Relaxed structures from a DFT study of P substituting for Co at the coincidence interface of Si-terminated CoSi2(111) with Si-terminated 3C-SiC(111)

They can include metastable forms and reference structures, such as a clean host or a free molecule. Learned potentials proposed many of the starting structures, and made any amorphous part.

A slab (C52Co35PSi124, net moment 1 μB), relaxed in r2SCAN with the first 53 atoms held:
212
Lattice="11.2757 0 0 -5.6379 9.765 0 0 0 33.52" pbc="T T F"
Si 0.004 0 13.895
Si 6.061 1.487 14.012
Si 0.769 2.977 14.017
Si 3.901 3.776 14.012
Si 6.963 4.503 14.012
Si -1.332 5.278 14.03
Si 1.738 5.97 14.03
Si -3.438 7.615 14.017
Si -0.395 8.283 14.03
Si 2.681 8.939 14.017
Si 2.999 0.852 14.07
Si 9.044 2.168 14.07
Si 4.882 6.745 14.07
C 9.593 0.386 14.632
C 1.181 1.268 14.632
C -0.994 3.494 14.591
C 2.13 4.197 14.561
C -3.062 5.826 14.561
C 3.115 7.154 14.591
C 6.151 8.112 14.632
C -2.11 8.883 14.591
C 0.944 9.508 14.561
C 4.352 2.074 14.696
C 7.309 2.729 14.696
C 5.264 4.963 14.696
C 0.004 6.51 14.671
Si 5.642 3.255 16.244
Si 0.004 0 16.348
Si -1.45 3.329 16.417
Si 2.08 3.745 16.365
Si -3.429 6.095 16.365
Si 3.485 6.842 16.417
Si -2.024 9.36 16.417
Si 1.361 9.69 16.365
Si 0.004 6.51 16.596
Co 0.56 2.131 16.913
Co 3.724 2.077 16.869
Co 7.621 2.183 16.869
Co 5.58 5.505 16.869
Co -4.067 8.218 16.913
Co 3.518 9.182 16.913
Co -1.726 5.23 17.536
Co 1.977 5.653 17.536
Co -0.24 8.648 17.536
Si 2.005 0.775 17.835
Si 9.608 1.346 17.835
Si 5.312 7.645 17.835
Si 5.624 1.184 17.851
Si 0.259 4.25 17.872
Si 3.857 4.306 17.851
Si 7.444 4.276 17.851
Si -2.081 7.419 17.872
Si 1.834 7.861 17.872
Si 3.037 0.752 6.504
Si 6.074 1.502 6.512
Si 9.109 2.252 6.503
Si 0.878 3.01 6.504
Si 3.914 3.759 6.513
Si 6.946 4.509 6.514
Si -1.298 5.26 6.5
Si 1.74 6.007 6.501
Si 4.777 6.758 6.506
Si -3.462 7.508 6.505
Si -0.429 8.264 6.5
Si 2.599 9.009 6.505
Si -5.638 9.764 6.504
C 9.538 0.496 7.092
C 1.301 1.254 7.092
C 4.338 2.002 7.103
C 7.377 2.755 7.103
C -0.861 3.506 7.087
C 2.179 4.26 7.102
C 5.214 5.01 7.108
C -3.026 5.757 7.105
C 0.007 6.51 7.09
C 3.041 7.257 7.093
C 6.081 8.011 7.093
C -2.161 8.764 7.091
C 0.868 9.514 7.104
Si 9.538 0.494 8.994
Si 1.3 1.259 8.994
Si 4.335 2.005 9.007
Si 7.377 2.75 9.007
Si -0.864 3.506 8.991
Si 2.174 4.265 9.006
Si 5.214 5.011 9.01
Si -3.023 5.756 9.007
Si 0.005 6.51 8.994
Si 3.04 7.258 8.995
Si 6.084 8.012 8.995
Si -2.161 8.765 8.994
Si 0.865 9.511 9.006
C 4.766 0.251 9.623
C 7.804 0.992 9.617
C -0.443 1.754 9.596
C 2.599 2.514 9.617
C 5.641 3.255 9.615
C 8.682 3.998 9.622
C 0.434 4.76 9.608
C 3.479 5.516 9.624
C 6.522 6.261 9.618
C -1.725 7.013 9.61
C 1.305 7.757 9.61
C 4.345 8.502 9.597
C -3.891 9.274 9.597
Si 4.756 0.255 11.525
Si 7.802 0.972 11.515
Si -0.453 1.754 11.487
Si 2.584 2.526 11.515
Si 5.642 3.255 11.508
Si 8.683 3.988 11.525
Si 0.426 4.761 11.507
Si 3.487 5.523 11.525
Si 6.54 6.268 11.516
Si -1.722 7.02 11.508
Si 1.308 7.75 11.508
Si 4.352 8.493 11.488
Si -3.887 9.284 11.487
C 0.004 0 12.04
C 3.018 0.794 12.146
C 6.059 1.5 12.123
C 9.085 2.214 12.146
C 0.829 3.007 12.113
C 3.913 3.772 12.123
C 6.954 4.494 12.123
C -1.302 5.266 12.13
C 1.734 6.001 12.131
C 4.822 6.758 12.146
C -3.442 7.547 12.114
C -0.42 8.263 12.131
C 2.625 8.977 12.113
Si 0.16 2.141 19.315
Si 3.758 2.137 19.299
Si 7.555 2.181 19.302
Si 5.617 5.449 19.303
Si -3.86 8.554 19.315
Si 3.708 8.832 19.315
Si 1.87 5.372 19.684
Si -1.925 5.463 19.685
Si 0.065 8.697 19.683
Co 1.942 0.96 20.079
Co 5.686 1.133 20.12
Co 9.478 1.197 20.092
Co 3.783 4.283 20.118
Co 7.455 4.349 20.129
Co 5.503 7.607 20.095
Co -0.037 4.297 20.153
Co 1.948 7.584 20.165
Co -1.89 7.654 20.153
Si 0.007 0.002 20.922
Si 7.593 0.065 20.941
Si 1.902 3.157 20.925
Si 7.433 6.542 20.944
Si 3.813 0.044 20.987
Si 5.639 3.253 20.962
Si 9.339 3.279 21
Si 3.775 6.442 21.001
Si 0.002 6.51 21.008
Si 1.891 1.054 22.423
Si 9.424 1.105 22.448
Si 5.66 1.094 22.455
Si -0.004 4.33 22.488
Si 3.767 4.323 22.455
Si 7.504 4.342 22.479
Si -1.88 7.611 22.489
Si 1.897 7.594 22.493
Si 5.617 7.601 22.452
Co 0.012 0.002 23.237
Co 3.783 0.018 23.249
Co 7.541 0.007 23.228
Co 1.883 3.229 23.197
Co 5.634 3.249 23.245
Co -3.766 6.524 23.221
Co 9.387 3.264 23.261
Co 0.005 6.513 23.255
Co 3.762 6.482 23.274
Si -0.01 2.176 24.019
Si 7.533 2.172 24.032
Si -1.88 5.438 24.047
Si 1.865 5.412 24.032
Si 5.657 5.431 24.029
Si -3.745 8.678 24.022
Si 0.023 8.672 24.039
Si 3.771 8.67 24.031
Si 3.759 2.172 24.058
Si 1.889 3.245 25.473
Si 5.64 3.251 25.507
Si 7.499 6.526 25.549
Si 1.915 9.748 25.541
Si 5.616 9.748 25.55
Si -1.868 9.76 25.503
Si 9.399 3.231 25.566
Si 0.026 6.523 25.56
Si 3.756 6.539 25.57
Co 0.082 2.156 26.315
Co 7.444 2.152 26.331
Co -1.881 5.428 26.328
Co 1.927 5.353 26.329
Co 5.598 5.364 26.324
Co -3.729 8.749 26.319
Co 3.764 8.682 26.313
Co -0.011 8.752 26.342
Si 5.525 1.147 27.036
Si 9.406 1.129 26.969
Si 2.011 1.156 27.005
Si 3.759 4.204 27.014
Si -0.023 4.351 26.965
Si 7.545 4.353 26.965
Si -1.87 7.572 26.972
Si 1.849 7.562 26.985
Si 5.682 7.572 26.969
P 3.761 2.174 28.137

A slab (C52Co35PSi124, net moment 1 μB), relaxed in r2SCAN with the first 53 atoms held:
212
Lattice="11.2757 0 0 -5.6379 9.765 0 0 0 33.52" pbc="T T F"
Si 0.004 0 13.895
Si 6.061 1.487 14.012
Si 0.769 2.977 14.017
Si 3.901 3.776 14.012
Si 6.963 4.503 14.012
Si -1.332 5.278 14.03
Si 1.738 5.97 14.03
Si -3.438 7.615 14.017
Si -0.395 8.283 14.03
Si 2.681 8.939 14.017
Si 2.999 0.852 14.07
Si 9.044 2.168 14.07
Si 4.882 6.745 14.07
C 9.593 0.386 14.632
C 1.181 1.268 14.632
C -0.994 3.494 14.591
C 2.13 4.197 14.561
C -3.062 5.826 14.561
C 3.115 7.154 14.591
C 6.151 8.112 14.632
C -2.11 8.883 14.591
C 0.944 9.508 14.561
C 4.352 2.074 14.696
C 7.309 2.729 14.696
C 5.264 4.963 14.696
C 0.004 6.51 14.671
Si 5.642 3.255 16.244
Si 0.004 0 16.348
Si -1.45 3.329 16.417
Si 2.08 3.745 16.365
Si -3.429 6.095 16.365
Si 3.485 6.842 16.417
Si -2.024 9.36 16.417
Si 1.361 9.69 16.365
Si 0.004 6.51 16.596
Co 0.56 2.131 16.913
Co 3.724 2.077 16.869
Co 7.621 2.183 16.869
Co 5.58 5.505 16.869
Co -4.067 8.218 16.913
Co 3.518 9.182 16.913
Co -1.726 5.23 17.536
Co 1.977 5.653 17.536
Co -0.24 8.648 17.536
Si 2.005 0.775 17.835
Si 9.608 1.346 17.835
Si 5.312 7.645 17.835
Si 5.624 1.184 17.851
Si 0.259 4.25 17.872
Si 3.857 4.306 17.851
Si 7.444 4.276 17.851
Si -2.081 7.419 17.872
Si 1.834 7.861 17.872
Si 3.037 0.752 6.504
Si 6.074 1.502 6.512
Si 9.109 2.252 6.503
Si 0.878 3.01 6.504
Si 3.914 3.759 6.513
Si 6.946 4.509 6.514
Si -1.297 5.26 6.5
Si 1.74 6.007 6.501
Si 4.777 6.758 6.506
Si -3.461 7.508 6.505
Si -0.428 8.263 6.5
Si 2.599 9.009 6.505
Si -5.638 9.764 6.504
C 9.538 0.496 7.091
C 1.301 1.254 7.091
C 4.338 2.002 7.103
C 7.377 2.754 7.103
C -0.861 3.506 7.087
C 2.179 4.259 7.102
C 5.214 5.01 7.108
C -3.026 5.757 7.104
C 0.007 6.51 7.09
C 3.041 7.257 7.092
C 6.081 8.011 7.092
C -2.161 8.764 7.091
C 0.868 9.514 7.103
Si 9.539 0.494 8.994
Si 1.301 1.259 8.994
Si 4.335 2.005 9.007
Si 7.377 2.75 9.007
Si -0.864 3.506 8.991
Si 2.174 4.264 9.006
Si 5.214 5.011 9.01
Si -3.023 5.756 9.007
Si 0.005 6.51 8.994
Si 3.04 7.258 8.994
Si 6.085 8.012 8.995
Si -2.161 8.765 8.994
Si 0.865 9.51 9.006
C 4.766 0.251 9.623
C 7.804 0.992 9.617
C -0.443 1.754 9.595
C 2.599 2.514 9.616
C 5.641 3.255 9.615
C 8.682 3.998 9.622
C 0.434 4.76 9.608
C 3.479 5.516 9.623
C 6.522 6.261 9.618
C -1.725 7.013 9.61
C 1.305 7.757 9.61
C 4.345 8.502 9.596
C -3.891 9.274 9.596
Si 4.756 0.255 11.525
Si 7.802 0.972 11.515
Si -0.453 1.753 11.487
Si 2.584 2.526 11.515
Si 5.642 3.255 11.508
Si 8.683 3.988 11.525
Si 0.426 4.761 11.507
Si 3.487 5.522 11.525
Si 6.54 6.268 11.516
Si -1.722 7.02 11.508
Si 1.308 7.75 11.508
Si 4.352 8.493 11.488
Si -3.887 9.284 11.487
C 0.004 0 12.04
C 3.019 0.794 12.145
C 6.059 1.499 12.123
C 9.085 2.214 12.145
C 0.829 3.007 12.113
C 3.912 3.772 12.123
C 6.954 4.494 12.123
C -1.302 5.266 12.13
C 1.734 6.001 12.13
C 4.822 6.758 12.146
C -3.442 7.547 12.114
C -0.42 8.263 12.131
C 2.625 8.976 12.113
Si 0.166 2.133 19.313
Si 3.753 2.134 19.285
Si 7.545 2.173 19.298
Si 5.613 5.439 19.299
Si -3.858 8.551 19.316
Si 3.705 8.825 19.316
Si -1.935 5.443 19.689
Si 1.872 5.352 19.686
Si 0.048 8.689 19.688
Co 1.946 0.957 20.086
Co 5.673 1.123 20.121
Co 9.474 1.192 20.085
Co 3.783 4.272 20.124
Co 7.439 4.332 20.14
Co 1.934 7.572 20.148
Co 5.503 7.599 20.084
Co -0.033 4.281 20.164
Co -1.901 7.64 20.169
Si 7.59 0.053 20.939
Si 7.423 6.528 20.945
Si -5.635 9.759 20.923
Si 3.803 0.026 21.018
Si 1.902 3.151 20.96
Si 5.632 3.239 21.006
Si 9.332 3.269 21.006
Si 3.771 6.443 20.994
Si -0.004 6.495 21.01
Si 1.879 1.036 22.421
Si 9.42 1.094 22.437
Si 5.61 7.594 22.437
Si 5.664 1.083 22.452
Si 0.002 4.311 22.503
Si 3.766 4.325 22.452
Si 7.489 4.326 22.491
Si -1.887 7.604 22.506
Si 1.895 7.587 22.479
Co 7.535 -0.001 23.221
Co 7.497 6.514 23.221
Co -5.63 9.758 23.227
Co 3.779 0.021 23.304
Co 1.9 3.208 23.263
Co 5.615 3.231 23.31
Co 9.384 3.251 23.262
Co 0.007 6.5 23.255
Co 3.758 6.476 23.259
Si -0.022 2.152 24.041
Si 3.761 2.156 23.961
Si 1.873 5.415 24.049
Si -3.763 8.665 24.039
Si 0.032 8.657 24.049
Si 3.768 8.662 24.022
Si 7.537 2.153 24.053
Si -1.884 5.426 24.053
Si 5.643 5.431 24.052
Si 1.81 3.276 25.526
Si 3.757 6.514 25.536
Si 7.502 6.507 25.544
Si -1.87 9.671 25.548
Si 1.904 9.745 25.52
Si 5.623 9.743 25.519
Si 9.395 3.23 25.561
Si 5.707 3.282 25.555
Si 0.017 6.504 25.555
Co 0.034 2.168 26.343
Co -1.883 5.418 26.346
Co -3.731 8.688 26.342
Co 3.763 8.668 26.308
Co 7.486 2.168 26.356
Co 1.885 5.365 26.352
Co 5.637 5.379 26.356
Co -0.015 8.687 26.354
P 3.757 2.152 26.718
Si 9.4 1.077 26.978
Si -0.051 4.353 26.988
Si 7.565 4.355 26.99
Si -1.875 7.534 26.988
Si 1.881 7.571 26.984
Si 5.646 7.582 26.977
Si 1.712 0.973 27.131
Si 5.806 0.973 27.135
Si 3.761 4.516 27.135

A slab (C52Co35PSi124, net moment 12.7 μB), relaxed in r2SCAN with the first 53 atoms held:
212
Lattice="11.2757 0 0 -5.6379 9.765 0 0 0 33.52" pbc="T T F"
Si 0.004 0 13.895
Si 6.061 1.487 14.012
Si 0.769 2.977 14.017
Si 3.901 3.776 14.012
Si 6.963 4.503 14.012
Si -1.332 5.278 14.03
Si 1.738 5.97 14.03
Si -3.438 7.615 14.017
Si -0.395 8.283 14.03
Si 2.681 8.939 14.017
Si 2.999 0.852 14.07
Si 9.044 2.168 14.07
Si 4.882 6.745 14.07
C 9.593 0.386 14.632
C 1.181 1.268 14.632
C -0.994 3.494 14.591
C 2.13 4.197 14.561
C -3.062 5.826 14.561
C 3.115 7.154 14.591
C 6.151 8.112 14.632
C -2.11 8.883 14.591
C 0.944 9.508 14.561
C 4.352 2.074 14.696
C 7.309 2.729 14.696
C 5.264 4.963 14.696
C 0.004 6.51 14.671
Si 5.642 3.255 16.244
Si 0.004 0 16.348
Si -1.45 3.329 16.417
Si 2.08 3.745 16.365
Si -3.429 6.095 16.365
Si 3.485 6.842 16.417
Si -2.024 9.36 16.417
Si 1.361 9.69 16.365
Si 0.004 6.51 16.596
Co 0.56 2.131 16.913
Co 3.724 2.077 16.869
Co 7.621 2.183 16.869
Co 5.58 5.505 16.869
Co -4.067 8.218 16.913
Co 3.518 9.182 16.913
Co -1.726 5.23 17.536
Co 1.977 5.653 17.536
Co -0.24 8.648 17.536
Si 2.005 0.775 17.835
Si 9.608 1.346 17.835
Si 5.312 7.645 17.835
Si 5.624 1.184 17.851
Si 0.259 4.25 17.872
Si 3.857 4.306 17.851
Si 7.444 4.276 17.851
Si -2.081 7.419 17.872
Si 1.834 7.861 17.872
Si 0.004 0 6.501
Si 3.041 0.754 6.501
Si 6.074 1.503 6.509
Si 9.109 2.253 6.501
Si 0.873 3.009 6.5
Si 3.909 3.757 6.509
Si 6.944 4.505 6.509
Si -1.298 5.259 6.496
Si 1.739 6.008 6.496
Si 4.776 6.759 6.501
Si -3.462 7.508 6.5
Si -0.428 8.263 6.496
Si 2.602 9.013 6.5
C 9.542 0.498 7.092
C 1.304 1.256 7.092
C 4.339 2.004 7.105
C 7.377 2.752 7.105
C -0.864 3.507 7.09
C 2.174 4.26 7.101
C 5.21 5.009 7.105
C -3.029 5.756 7.101
C 0.004 6.51 7.089
C 3.039 7.259 7.09
C 6.079 8.011 7.092
C -2.162 8.764 7.09
C 0.868 9.514 7.101
Si 9.54 0.494 8.995
Si 1.302 1.259 8.995
Si 4.336 2.006 9.008
Si 7.377 2.749 9.008
Si -0.865 3.507 8.993
Si 2.172 4.265 9.006
Si 5.213 5.011 9.009
Si -3.024 5.755 9.006
Si 0.004 6.51 8.994
Si 3.039 7.259 8.993
Si 6.084 8.011 8.995
Si -2.162 8.764 8.993
Si 0.865 9.51 9.006
C 4.766 0.251 9.621
C 7.805 0.991 9.616
C -0.441 1.755 9.595
C 2.599 2.515 9.616
C 5.642 3.255 9.615
C 8.682 3.999 9.621
C 0.433 4.761 9.608
C 3.478 5.516 9.621
C 6.522 6.26 9.616
C -1.726 7.013 9.608
C 1.304 7.757 9.608
C 4.345 8.502 9.595
C -3.891 9.273 9.595
Si 4.756 0.255 11.525
Si 7.802 0.972 11.515
Si -0.453 1.754 11.487
Si 2.584 2.526 11.515
Si 5.642 3.255 11.508
Si 8.683 3.988 11.525
Si 0.426 4.761 11.507
Si 3.487 5.522 11.525
Si 6.54 6.268 11.515
Si -1.722 7.02 11.507
Si 1.308 7.75 11.507
Si 4.352 8.493 11.487
Si -3.887 9.284 11.487
C 0.004 0 12.039
C 3.019 0.794 12.144
C 6.059 1.499 12.122
C 9.085 2.214 12.144
C 0.83 3.007 12.112
C 3.912 3.772 12.122
C 6.954 4.494 12.122
C -1.302 5.266 12.13
C 1.734 6.001 12.13
C 4.822 6.758 12.144
C -3.442 7.547 12.112
C -0.42 8.263 12.13
C 2.625 8.976 12.112
Si 0.163 2.134 19.314
Si 3.751 2.135 19.285
Si 7.543 2.174 19.298
Si 5.611 5.441 19.299
Si -3.861 8.552 19.315
Si 3.703 8.826 19.315
Si -1.94 5.445 19.689
Si 1.867 5.354 19.686
Si 0.044 8.691 19.688
Co 1.944 0.959 20.086
Co 5.671 1.125 20.121
Co 9.472 1.193 20.084
Co 3.779 4.274 20.123
Co 7.435 4.333 20.141
Co 1.93 7.574 20.147
Co 5.501 7.601 20.084
Co -0.037 4.282 20.163
Co -1.905 7.641 20.17
Si 7.587 0.055 20.939
Si 7.42 6.53 20.946
Si 5.638 9.76 20.924
Si 3.8 0.028 21.018
Si 1.898 3.153 20.959
Si 5.628 3.241 21.006
Si 9.328 3.271 21.006
Si 3.767 6.445 20.994
Si -0.008 6.497 21.01
Si 1.875 1.038 22.421
Si 9.416 1.096 22.437
Si 5.605 7.596 22.437
Si 5.66 1.086 22.453
Si -0.003 4.314 22.502
Si 3.761 4.327 22.451
Si 7.484 4.328 22.492
Si -1.891 7.606 22.506
Si 1.89 7.589 22.479
Co 7.531 0.002 23.22
Co 7.493 6.516 23.221
Co -5.635 9.76 23.227
Co 3.775 0.023 23.304
Co 1.895 3.211 23.263
Co 5.611 3.233 23.31
Co 9.38 3.253 23.262
Co 0.002 6.502 23.254
Co 3.753 6.479 23.259
Si -0.026 2.155 24.041
Si 3.756 2.158 23.96
Si 1.868 5.417 24.048
Si -3.768 8.668 24.039
Si 0.027 8.659 24.049
Si 3.764 8.665 24.022
Si 7.532 2.155 24.053
Si -1.889 5.428 24.053
Si 5.638 5.433 24.052
Si 1.805 3.278 25.525
Si 3.752 6.516 25.536
Si 7.497 6.51 25.544
Si -1.875 9.674 25.547
Si 1.898 9.748 25.519
Si 5.619 9.745 25.519
Si 9.39 3.232 25.561
Si 5.702 3.284 25.555
Si 0.012 6.506 25.555
Co 0.029 2.171 26.343
Co -1.888 5.42 26.346
Co -3.736 8.69 26.342
Co 3.758 8.671 26.308
Co 7.481 2.171 26.356
Co 1.879 5.367 26.352
Co 5.632 5.381 26.356
Co -0.02 8.689 26.353
P 3.752 2.154 26.717
Si 9.395 1.08 26.978
Si -0.056 4.355 26.988
Si 7.56 4.357 26.99
Si -1.88 7.537 26.988
Si 1.876 7.574 26.983
Si 5.641 7.585 26.977
Si 1.707 0.975 27.132
Si 5.801 0.976 27.135
Si 3.756 4.519 27.135
